Relaxed surfaces of AuRh3Y2Hg2 (Pmmm)

Miller indices refer to the conventional cell with roughly a = 4.4 Å, b = 4.4 Å, c = 7.7 Å. A slab's termination, or an adsorbate's site, needn't be the most stable one. Unless it was free, the lattice is the bulk crystal's, which may come from another functional.

A (112) slab (5 Au, 10 Hg, 15 Rh and 10 Y atoms), relaxed in r2SCAN+rVV10:
40
Lattice="6.1335 0 0 0.0721 9.8359 0 0 0 25.0145" pbc="T T F"
Hg 3.087 4.433 7.496
Y 6.137 4.407 7.644
Hg 6.177 9.473 7.644
Au 1.553 6.896 7.736
Y 3.144 9.517 7.689
Rh 1.558 2.02 7.827
Rh 4.531 2.018 7.818
Rh 4.694 6.895 7.907
Y 3.034 2.552 10.039
Rh 1.501 0.133 10.085
Rh 4.536 0.126 10.095
Hg 6.097 2.528 10.081
Rh 1.482 5.028 10.134
Au 4.596 5.04 10.123
Hg 3.069 7.577 10.147
Y 6.152 7.602 10.128
Y 6.064 0.596 12.444
Hg 2.999 0.616 12.45
Au 1.479 3.144 12.507
Rh 4.546 3.144 12.507
Rh 1.515 8.062 12.507
Rh 4.582 8.062 12.507
Y 3.028 5.691 12.57
Hg 6.093 5.671 12.564
Au 4.496 1.247 14.892
Rh 1.476 1.259 14.881
Hg 2.995 3.759 14.934
Rh 1.458 6.154 14.93
Rh 4.556 6.161 14.919
Y 3.013 8.521 14.886
Hg 6.096 8.546 14.868
Y 6.059 3.736 14.976
Rh 4.47 9.228 17.108
Rh 1.4 4.268 17.187
Rh 4.562 4.269 17.197
Y 6.021 6.607 17.326
Au 1.478 9.227 17.278
Y 2.955 1.88 17.37
Hg 2.987 6.65 17.371
Hg 6.005 1.854 17.518

A (001) slab (2 Au, 4 Hg, 6 Rh and 4 Y atoms), relaxed in r2SCAN+rVV10 with the first 8 atoms held:
16
Lattice="4.3115 0 0 0 4.3624 0 0 0 28.6861" pbc="T T F"
Y 0 0 11.324
Hg 2.156 2.181 11.353
Rh 2.156 0 13.346
Au 0 2.181 13.346
Hg 2.156 2.181 15.34
Y 0 0 15.369
Rh 2.156 0 17.191
Rh 0 2.181 17.191
Y 0 0 7.673
Hg 2.156 2.181 7.683
Rh 2.156 0 9.484
Rh 0 2.181 9.482
Y 0 0 19.112
Hg 2.156 2.181 19.087
Rh 2.156 0 20.873
Au 0 2.181 21.066

A (100) slab (3 Au, 6 Hg, 9 Rh and 6 Y atoms), relaxed in r2SCAN+rVV10 with the first 8 atoms held:
24
Lattice="4.3115 0 0 0 7.6897 0 0 0 26.2061" pbc="T T F"
Rh 2.156 0 12.012
Y 0 2.023 12.012
Rh 2.156 3.845 12.012
Y 0 5.667 12.012
Au 0 0 14.194
Hg 2.156 1.993 14.194
Rh 0 3.845 14.194
Hg 2.156 5.696 14.194
Y 0 1.965 7.51
Y 0 5.725 7.51
Rh 2.156 3.845 7.813
Rh 2.156 0 7.922
Rh 0 3.845 9.738
Au 0 0 9.842
Hg 2.156 1.995 9.863
Hg 2.156 5.694 9.863
Rh 2.156 3.845 16.341
Rh 2.156 0 16.354
Y 0 2.025 16.436
Y 0 5.665 16.436
Rh 0 3.845 18.447
Au 0 0 18.477
Hg 2.156 2.042 18.702
Hg 2.156 5.648 18.702

A (010) slab (3 Au, 6 Hg, 9 Rh and 6 Y atoms), relaxed in r2SCAN+rVV10 with the first 8 atoms held:
24
Lattice="4.3624 0 0 0 7.6897 0 0 0 26.0787" pbc="T T F"
Au 2.181 0 11.961
Y 0 2.023 11.961
Rh 2.181 3.845 11.961
Y 0 5.667 11.961
Rh 0 0 14.117
Hg 2.181 1.993 14.117
Rh 0 3.845 14.117
Hg 2.181 5.696 14.117
Y 0 2.012 7.568
Y 0 5.678 7.568
Au 2.181 0 7.765
Rh 2.181 3.845 7.807
Rh 0 0 9.778
Hg 2.181 1.978 9.832
Rh 0 3.845 9.753
Hg 2.181 5.711 9.832
Au 2.181 0 16.228
Y 0 2.035 16.333
Rh 2.181 3.845 16.278
Y 0 5.655 16.333
Rh 0 0 18.183
Rh 0 3.845 18.337
Hg 2.181 1.957 18.586
Hg 2.181 5.733 18.586
